Relaxed structures from a DFT study of Ru(acac)3 adsorbed on Ru(0001) precovered with 13.2 Al per nm²

They can include metastable forms and reference structures, such as a clean host or a free molecule. Learned potentials proposed many of the starting structures, and made any amorphous part.

A slab (Al21C15H21O6Ru101, net moment 1.1 μB), relaxed in rev-vdW-DF2 with the first 50 atoms held:
164
Lattice="13.5531 0 0 -6.7765 11.7373 0 0 0 32.5" pbc="T T F"
Ru 0 1.565 6
Ru 2.711 1.565 6
Ru 5.421 1.565 6
Ru 8.132 1.565 6
Ru 10.842 1.565 6
Ru -1.355 3.912 6
Ru 1.355 3.912 6
Ru 4.066 3.912 6
Ru 6.777 3.912 6
Ru 9.487 3.912 6
Ru -2.711 6.26 6
Ru 0 6.26 6
Ru 2.711 6.26 6
Ru 5.421 6.26 6
Ru 8.132 6.26 6
Ru -4.066 8.607 6
Ru -1.355 8.607 6
Ru 1.355 8.607 6
Ru 4.066 8.607 6
Ru 6.776 8.607 6
Ru -5.421 10.955 6
Ru -2.711 10.955 6
Ru 0 10.955 6
Ru 2.711 10.955 6
Ru 5.421 10.955 6
Ru 1.355 0.782 8.138
Ru 4.066 0.782 8.138
Ru 6.777 0.782 8.138
Ru 9.487 0.782 8.138
Ru 12.198 0.782 8.138
Ru 0 3.13 8.138
Ru 2.711 3.13 8.138
Ru 5.421 3.13 8.138
Ru 8.132 3.13 8.138
Ru 10.843 3.13 8.138
Ru -1.355 5.477 8.138
Ru 1.355 5.477 8.138
Ru 4.066 5.477 8.138
Ru 6.777 5.477 8.138
Ru 9.487 5.477 8.138
Ru -2.711 7.825 8.138
Ru 0 7.825 8.138
Ru 2.711 7.825 8.138
Ru 5.421 7.825 8.138
Ru 8.132 7.825 8.138
Ru -4.066 10.172 8.138
Ru -1.355 10.172 8.138
Ru 1.355 10.172 8.138
Ru 4.066 10.172 8.138
Ru 6.777 10.172 8.138
Ru 10.844 1.556 10.246
Ru -1.353 3.909 10.231
Ru 4.07 3.914 10.249
Ru 6.777 3.915 10.236
Ru 9.486 3.911 10.242
Ru -2.716 6.262 10.236
Ru 0.006 6.265 10.237
Ru 5.425 6.258 10.237
Ru -4.066 8.6 10.237
Ru -1.351 8.609 10.247
Ru 6.776 8.605 10.242
Ru -5.423 10.958 10.229
Ru -2.703 10.956 10.237
Ru 5.416 10.958 10.245
Ru 0 1.563 10.259
Ru 2.713 1.561 10.255
Ru 5.421 1.561 10.257
Ru 8.134 1.558 10.25
Ru 1.354 3.916 10.255
Ru 2.71 6.26 10.257
Ru 8.133 6.259 10.26
Ru 1.358 8.606 10.254
Ru 4.063 8.611 10.25
Ru 0 10.955 10.253
Ru 2.714 10.956 10.257
Ru 8.131 3.145 12.35
Ru 10.849 3.145 12.339
Ru -1.366 5.464 12.334
Ru -2.72 7.816 12.343
Ru -4.08 10.163 12.334
Ru 6.797 10.164 12.338
Ru 1.359 0.77 12.372
Ru 4.065 0.772 12.393
Ru 6.785 0.794 12.409
Ru 9.493 0.798 12.417
Ru 12.207 0.782 12.414
Ru -0.005 3.134 12.371
Ru 2.717 3.128 12.374
Ru 5.44 3.138 12.371
Ru 1.351 5.477 12.39
Ru 4.087 5.483 12.373
Ru 6.774 5.471 12.382
Ru 9.505 5.464 12.405
Ru -0.013 7.817 12.404
Ru 2.731 7.82 12.411
Ru 5.44 7.811 12.35
Ru 8.133 7.838 12.406
Ru -1.367 10.158 12.404
Ru 1.361 10.171 12.403
Ru 4.088 10.163 12.417
Al -2.524 4.575 14.448
Al -5.431 9.595 14.445
Al 0.041 1.592 14.48
Al 2.679 1.552 14.483
Al 5.406 1.633 14.497
Al 8.14 1.778 14.493
Al 10.89 1.78 14.482
Al 1.33 3.895 14.475
Al 4.209 3.995 14.452
Al 8.038 4.602 14.457
Al -0.17 6.142 14.461
Al 2.765 6.215 14.498
Al 6.643 6.993 14.463
Al -3.982 7.085 14.473
Al -1.541 8.503 14.487
Al 4.26 8.511 14.494
Al 1.336 8.572 14.491
Al -2.906 10.866 14.467
Al 5.636 10.889 14.481
Al -0.044 10.957 14.49
Al 2.773 10.989 14.486
H 6.045 4.139 16.853
H -0.629 4.345 17.178
H -5.391 11.153 17.187
H 5.352 5.625 17.526
C 5.941 4.73 17.781
H -3.891 10.594 17.942
H -1.009 5.886 18.017
H 6.944 5.027 18.111
C -4.939 10.853 18.149
C -0.73 4.833 18.157
H -5.476 9.972 18.521
O 3.965 3.716 18.557
H -1.553 4.325 18.689
O 1.134 3.546 18.782
C 5.216 3.912 18.81
O 2.626 1.205 18.885
C 0.541 4.676 18.945
C 1.772 0.275 19.104
C 0.964 5.709 19.798
H 0.377 6.627 19.776
Ru 2.683 2.946 19.891
C 5.919 3.406 19.911
H 6.983 3.635 19.958
C 0.816 0.268 20.139
H 6.938 11.137 20.193
C 2.047 5.675 20.692
C 5.399 2.581 20.926
O 2.82 4.667 20.896
O 4.172 2.236 21.04
C 0.668 1.234 21.141
O 1.365 2.312 21.253
H 3.39 7.238 21.268
H 1.666 7.706 21.36
C 2.378 6.888 21.521
H 6.295 0.915 21.925
H 7.348 2.36 21.856
C 6.316 2.014 21.977
H 12.614 0.129 22.094
C -0.357 1.048 22.228
H -1.038 1.912 22.24
H 2.387 6.615 22.586
H 5.949 2.297 22.975
H 0.145 1.02 23.206

A slab (Al21C15H21O6Ru101, net moment 1.1 μB), relaxed in rev-vdW-DF2 with the first 50 atoms held:
164
Lattice="13.5531 0 0 -6.7765 11.7373 0 0 0 32.5" pbc="T T F"
Ru 0 1.565 6
Ru 2.711 1.565 6
Ru 5.421 1.565 6
Ru 8.132 1.565 6
Ru 10.842 1.565 6
Ru -1.355 3.912 6
Ru 1.355 3.912 6
Ru 4.066 3.912 6
Ru 6.777 3.912 6
Ru 9.487 3.912 6
Ru -2.711 6.26 6
Ru 0 6.26 6
Ru 2.711 6.26 6
Ru 5.421 6.26 6
Ru 8.132 6.26 6
Ru -4.066 8.607 6
Ru -1.355 8.607 6
Ru 1.355 8.607 6
Ru 4.066 8.607 6
Ru 6.776 8.607 6
Ru -5.421 10.955 6
Ru -2.711 10.955 6
Ru 0 10.955 6
Ru 2.711 10.955 6
Ru 5.421 10.955 6
Ru 1.355 0.782 8.138
Ru 4.066 0.782 8.138
Ru 6.777 0.782 8.138
Ru 9.487 0.782 8.138
Ru 12.198 0.782 8.138
Ru 0 3.13 8.138
Ru 2.711 3.13 8.138
Ru 5.421 3.13 8.138
Ru 8.132 3.13 8.138
Ru 10.843 3.13 8.138
Ru -1.355 5.477 8.138
Ru 1.355 5.477 8.138
Ru 4.066 5.477 8.138
Ru 6.777 5.477 8.138
Ru 9.487 5.477 8.138
Ru -2.711 7.825 8.138
Ru 0 7.825 8.138
Ru 2.711 7.825 8.138
Ru 5.421 7.825 8.138
Ru 8.132 7.825 8.138
Ru -4.066 10.172 8.138
Ru -1.355 10.172 8.138
Ru 1.355 10.172 8.138
Ru 4.066 10.172 8.138
Ru 6.777 10.172 8.138
Ru 8.134 1.558 10.25
Ru 10.844 1.556 10.246
Ru -1.353 3.909 10.231
Ru 4.07 3.914 10.248
Ru 6.777 3.915 10.236
Ru 9.486 3.912 10.241
Ru -2.716 6.262 10.236
Ru 0.006 6.265 10.238
Ru 5.425 6.258 10.237
Ru -4.066 8.6 10.237
Ru -1.35 8.609 10.248
Ru 6.776 8.605 10.242
Ru -5.423 10.957 10.23
Ru -2.703 10.956 10.237
Ru 5.416 10.958 10.245
Ru 0 1.563 10.258
Ru 2.713 1.561 10.255
Ru 5.421 1.562 10.256
Ru 1.354 3.916 10.255
Ru 2.71 6.26 10.257
Ru 8.133 6.259 10.261
Ru 1.357 8.606 10.254
Ru 4.062 8.611 10.25
Ru 0 10.955 10.253
Ru 2.713 10.956 10.256
Ru 8.131 3.145 12.349
Ru 10.849 3.145 12.338
Ru -1.366 5.465 12.335
Ru -2.721 7.816 12.344
Ru -4.08 10.163 12.334
Ru 6.797 10.164 12.337
Ru 1.359 0.77 12.372
Ru 4.065 0.772 12.393
Ru 6.785 0.794 12.409
Ru 9.492 0.797 12.416
Ru 12.207 0.782 12.411
Ru -0.005 3.134 12.371
Ru 2.717 3.129 12.373
Ru 5.44 3.138 12.371
Ru 1.349 5.477 12.392
Ru 4.087 5.483 12.372
Ru 6.774 5.471 12.383
Ru 9.505 5.464 12.406
Ru -0.014 7.816 12.406
Ru 2.73 7.82 12.41
Ru 5.44 7.811 12.35
Ru 8.132 7.838 12.406
Ru -1.368 10.159 12.405
Ru 1.36 10.171 12.402
Ru 4.087 10.162 12.416
Al -2.524 4.576 14.447
Al -5.43 9.602 14.447
Al 0.042 1.591 14.479
Al 2.68 1.554 14.48
Al 5.407 1.634 14.496
Al 8.14 1.779 14.493
Al 10.888 1.775 14.477
Al 1.329 3.895 14.476
Al 4.212 3.997 14.452
Al 8.037 4.601 14.459
Al -0.175 6.136 14.472
Al 2.766 6.215 14.495
Al 6.643 6.995 14.463
Al -3.984 7.086 14.472
Al -1.541 8.504 14.486
Al 4.259 8.51 14.493
Al 1.336 8.571 14.49
Al -2.91 10.867 14.471
Al 5.631 10.889 14.477
Al -0.044 10.957 14.49
Al 2.771 10.989 14.486
H 6.124 4.092 16.942
H -0.897 4.532 17.423
H 5.256 5.568 17.416
H 7.269 10.812 17.604
H -4.492 10.856 17.587
H 11.676 3.059 17.683
H -0.618 1.111 17.848
C 5.891 4.754 17.795
C -1.129 3.722 18.134
H 6.838 5.164 18.17
C -5.391 11.101 18.173
C 0.244 1.614 18.288
C 1.39 0.825 18.527
C 0.133 2.994 18.503
O 3.912 3.771 18.609
C 5.154 3.971 18.846
O 2.485 1.253 19.034
O 1.052 3.748 19.007
H -1.551 4.197 19.034
H -5.346 10.508 19.1
Ru 2.637 3.019 19.983
C 5.869 3.477 19.957
H 6.933 3.706 19.991
O 2.804 4.782 20.899
C 5.364 2.66 20.972
O 4.131 2.305 21.107
O 1.365 2.261 21.321
H 2.06 7.216 21.645
H 7.313 2.461 21.907
C 2.129 5.1 21.947
H 6.279 1.002 21.967
C 6.284 2.101 22.024
C 0.905 2.933 22.317
C 2.363 6.507 22.43
H -0.892 1.793 22.566
C 1.233 4.262 22.632
H 3.438 6.663 22.608
H 5.911 2.374 23.022
C -0.063 2.169 23.183
H 1.808 6.729 23.348
H 0.746 4.687 23.509
H 0.443 1.291 23.612
H -0.465 2.784 23.996

A slab (Al21C15H21O6Ru101, net moment 1 μB), relaxed in rev-vdW-DF2 with the first 50 atoms held:
164
Lattice="13.5531 0 0 -6.7765 11.7373 0 0 0 32.5" pbc="T T F"
Ru 0 1.565 6
Ru 2.711 1.565 6
Ru 5.421 1.565 6
Ru 8.132 1.565 6
Ru 10.842 1.565 6
Ru -1.355 3.912 6
Ru 1.355 3.912 6
Ru 4.066 3.912 6
Ru 6.777 3.912 6
Ru 9.487 3.912 6
Ru -2.711 6.26 6
Ru 0 6.26 6
Ru 2.711 6.26 6
Ru 5.421 6.26 6
Ru 8.132 6.26 6
Ru -4.066 8.607 6
Ru -1.355 8.607 6
Ru 1.355 8.607 6
Ru 4.066 8.607 6
Ru 6.776 8.607 6
Ru -5.421 10.955 6
Ru -2.711 10.955 6
Ru 0 10.955 6
Ru 2.711 10.955 6
Ru 5.421 10.955 6
Ru 1.355 0.782 8.138
Ru 4.066 0.782 8.138
Ru 6.777 0.782 8.138
Ru 9.487 0.782 8.138
Ru 12.198 0.782 8.138
Ru 0 3.13 8.138
Ru 2.711 3.13 8.138
Ru 5.421 3.13 8.138
Ru 8.132 3.13 8.138
Ru 10.843 3.13 8.138
Ru -1.355 5.477 8.138
Ru 1.355 5.477 8.138
Ru 4.066 5.477 8.138
Ru 6.777 5.477 8.138
Ru 9.487 5.477 8.138
Ru -2.711 7.825 8.138
Ru 0 7.825 8.138
Ru 2.711 7.825 8.138
Ru 5.421 7.825 8.138
Ru 8.132 7.825 8.138
Ru -4.066 10.172 8.138
Ru -1.355 10.172 8.138
Ru 1.355 10.172 8.138
Ru 4.066 10.172 8.138
Ru 6.777 10.172 8.138
Ru 10.844 1.556 10.246
Ru -1.353 3.908 10.231
Ru 4.07 3.914 10.249
Ru 6.777 3.915 10.236
Ru 9.486 3.911 10.242
Ru -2.716 6.262 10.236
Ru 0.006 6.265 10.237
Ru 5.425 6.258 10.237
Ru -4.066 8.6 10.237
Ru -1.351 8.609 10.246
Ru 6.776 8.605 10.242
Ru -5.423 10.957 10.229
Ru -2.703 10.956 10.237
Ru 5.416 10.958 10.245
Ru 0 1.563 10.259
Ru 2.713 1.561 10.255
Ru 5.421 1.561 10.257
Ru 8.134 1.558 10.25
Ru 1.354 3.916 10.254
Ru 2.71 6.26 10.257
Ru 8.133 6.259 10.26
Ru 1.358 8.606 10.254
Ru 4.063 8.611 10.25
Ru 0 10.955 10.253
Ru 2.714 10.956 10.257
Ru 8.131 3.145 12.35
Ru 10.849 3.145 12.339
Ru -1.367 5.464 12.333
Ru -2.72 7.816 12.343
Ru -4.08 10.163 12.334
Ru 6.797 10.164 12.338
Ru 1.359 0.77 12.372
Ru 4.065 0.772 12.393
Ru 6.784 0.794 12.409
Ru 9.493 0.798 12.417
Ru 12.207 0.782 12.414
Ru -0.005 3.134 12.371
Ru 2.717 3.129 12.374
Ru 5.439 3.138 12.371
Ru 1.351 5.477 12.389
Ru 4.087 5.483 12.374
Ru 6.774 5.471 12.382
Ru 9.505 5.463 12.406
Ru -0.014 7.817 12.403
Ru 2.731 7.82 12.412
Ru 5.44 7.811 12.35
Ru 8.133 7.838 12.406
Ru -1.367 10.158 12.404
Ru 1.361 10.17 12.403
Ru 4.088 10.163 12.417
Al -5.43 9.594 14.446
Al 0.04 1.594 14.478
Al 2.679 1.555 14.482
Al 5.406 1.633 14.498
Al 8.139 1.778 14.494
Al 10.888 1.778 14.482
Al 1.328 3.895 14.478
Al 4.208 3.995 14.452
Al -2.515 4.572 14.452
Al 8.04 4.602 14.457
Al -0.17 6.142 14.456
Al 2.763 6.215 14.498
Al 6.644 6.994 14.462
Al -3.98 7.082 14.473
Al -1.541 8.504 14.486
Al 4.261 8.511 14.493
Al 1.335 8.571 14.492
Al -2.906 10.867 14.466
Al 5.636 10.889 14.48
Al -0.044 10.956 14.491
Al 2.773 10.988 14.486
H 5.935 4.253 16.81
H -5.458 11.367 17.167
H -0.534 5.037 17.311
H 5.438 5.74 17.635
C 5.934 4.77 17.787
H -3.904 10.87 17.85
H 6.978 4.928 18.087
H -0.562 6.665 18.069
C -4.956 11.071 18.104
C -0.514 5.585 18.263
H -5.427 10.154 18.478
O 3.89 3.944 18.603
O 2.423 1.506 18.765
C 5.166 3.946 18.781
H -1.417 5.296 18.826
O 1.083 3.984 18.909
C 1.741 0.465 19.091
C 0.708 5.203 19.051
C 5.859 3.239 19.775
H 6.945 3.321 19.762
Ru 2.604 3.146 19.91
C 1.309 6.149 19.903
H 0.899 7.158 19.876
C 0.951 0.328 20.242
H -6.347 11.117 20.366
C 5.299 2.416 20.767
C 2.328 5.904 20.832
O 4.043 2.232 20.957
O 2.893 4.766 21.042
C 0.751 1.296 21.239
O 1.286 2.462 21.264
H 7.255 1.841 21.512
H 3.911 7.166 21.523
H 2.307 7.96 21.53
H 5.984 0.586 21.64
C 6.193 1.664 21.716
C 2.836 7.017 21.709
H 12.927 0.014 22.324
C -0.157 1.002 22.404
H -0.939 1.773 22.463
H 5.966 1.964 22.75
H 2.729 6.733 22.766
H 0.42 1.054 23.339

A slab (Al21C15H21O6Ru101, net moment 1.1 μB), relaxed in rev-vdW-DF2 with the first 50 atoms held:
164
Lattice="13.5531 0 0 -6.7765 11.7373 0 0 0 32.5" pbc="T T F"
Ru 0 1.565 6
Ru 2.711 1.565 6
Ru 5.421 1.565 6
Ru 8.132 1.565 6
Ru 10.842 1.565 6
Ru -1.355 3.912 6
Ru 1.355 3.912 6
Ru 4.066 3.912 6
Ru 6.777 3.912 6
Ru 9.487 3.912 6
Ru -2.711 6.26 6
Ru 0 6.26 6
Ru 2.711 6.26 6
Ru 5.421 6.26 6
Ru 8.132 6.26 6
Ru -4.066 8.607 6
Ru -1.355 8.607 6
Ru 1.355 8.607 6
Ru 4.066 8.607 6
Ru 6.776 8.607 6
Ru -5.421 10.955 6
Ru -2.711 10.955 6
Ru 0 10.955 6
Ru 2.711 10.955 6
Ru 5.421 10.955 6
Ru 1.355 0.782 8.138
Ru 4.066 0.782 8.138
Ru 6.777 0.782 8.138
Ru 9.487 0.782 8.138
Ru 12.198 0.782 8.138
Ru 0 3.13 8.138
Ru 2.711 3.13 8.138
Ru 5.421 3.13 8.138
Ru 8.132 3.13 8.138
Ru 10.843 3.13 8.138
Ru -1.355 5.477 8.138
Ru 1.355 5.477 8.138
Ru 4.066 5.477 8.138
Ru 6.777 5.477 8.138
Ru 9.487 5.477 8.138
Ru -2.711 7.825 8.138
Ru 0 7.825 8.138
Ru 2.711 7.825 8.138
Ru 5.421 7.825 8.138
Ru 8.132 7.825 8.138
Ru -4.066 10.172 8.138
Ru -1.355 10.172 8.138
Ru 1.355 10.172 8.138
Ru 4.066 10.172 8.138
Ru 6.777 10.172 8.138
Ru 10.844 1.556 10.246
Ru -1.354 3.909 10.231
Ru 4.071 3.914 10.247
Ru 6.777 3.914 10.236
Ru 9.486 3.911 10.242
Ru -2.716 6.262 10.237
Ru 0.005 6.265 10.237
Ru 5.425 6.259 10.236
Ru -4.066 8.6 10.238
Ru -1.351 8.609 10.248
Ru 4.063 8.611 10.249
Ru 6.776 8.605 10.242
Ru -5.423 10.957 10.23
Ru -2.703 10.956 10.238
Ru 5.416 10.958 10.245
Ru 0 1.563 10.258
Ru 2.713 1.562 10.256
Ru 5.421 1.561 10.256
Ru 8.134 1.558 10.25
Ru 1.355 3.916 10.255
Ru 2.709 6.26 10.255
Ru 8.133 6.258 10.26
Ru 1.357 8.606 10.254
Ru 0 10.955 10.253
Ru 2.714 10.956 10.256
Ru 8.131 3.145 12.35
Ru 10.85 3.144 12.341
Ru -1.366 5.464 12.336
Ru -2.721 7.815 12.345
Ru 5.439 7.811 12.35
Ru -4.08 10.163 12.335
Ru 6.797 10.164 12.338
Ru 1.36 0.77 12.372
Ru 4.065 0.772 12.395
Ru 6.784 0.794 12.409
Ru 9.493 0.797 12.416
Ru 12.206 0.782 12.411
Ru -0.004 3.135 12.37
Ru 2.719 3.131 12.375
Ru 5.44 3.138 12.37
Ru 1.349 5.477 12.389
Ru 4.088 5.482 12.371
Ru 6.774 5.471 12.381
Ru 9.505 5.463 12.409
Ru -0.014 7.816 12.405
Ru 2.73 7.821 12.407
Ru 8.132 7.836 12.406
Ru -1.368 10.159 12.406
Ru 1.36 10.171 12.402
Ru 4.087 10.162 12.416
Al -5.431 9.585 14.443
Al 0.039 1.597 14.472
Al 2.68 1.56 14.481
Al 5.407 1.636 14.497
Al 8.141 1.775 14.491
Al 10.888 1.773 14.481
Al 1.329 3.897 14.475
Al 4.231 4.008 14.459
Al -2.513 4.569 14.457
Al 8.033 4.599 14.458
Al -0.176 6.137 14.47
Al 2.767 6.216 14.482
Al 6.633 6.986 14.465
Al -3.983 7.081 14.473
Al -1.541 8.505 14.488
Al 4.259 8.511 14.494
Al 1.336 8.572 14.488
Al -2.914 10.869 14.474
Al 5.632 10.89 14.476
Al -0.045 10.957 14.491
Al 2.771 10.987 14.486
H -5.466 11.464 17.01
H 6.31 5.191 17.323
H 6.556 3.416 17.436
H 0.757 5.878 17.758
H 4.187 6.047 17.802
H 2.096 7.058 17.878
C 6.214 4.312 17.976
H -5.369 9.977 18.01
C -5.56 11.058 18.027
C 3.855 5.143 18.312
H 6.951 11.229 18.345
C 1.584 6.235 18.392
C 4.808 4.113 18.466
C 2.511 5.092 18.704
O 2.168 1.327 18.792
H 6.881 4.444 18.843
C 2.14 0.057 18.955
O 4.583 2.974 19.007
O 1.951 4.113 19.33
H 1.136 6.608 19.326
H -3.968 9.988 19.871
C -3.884 11.074 19.905
Ru 2.968 2.594 20.138
C -2.996 11.611 20.843
O 3.983 1.13 21.052
O 1.369 2.191 21.259
O 3.751 3.883 21.447
H -1.1 10.856 21.479
H -2.413 9.644 21.55
C -2.166 10.7 21.706
H -1.01 2.598 22.355
C 1.122 2.771 22.38
C 3.172 4.218 22.546
H 4.097 6.138 22.762
H -2.312 10.96 22.765
C -0.172 2.348 23.023
C 1.942 3.724 23.008
H -0.18 1.256 23.154
C 3.933 5.23 23.362
H 4.925 4.827 23.613
H -0.33 2.831 23.994
H 1.588 4.116 23.961
H 3.408 5.498 24.285
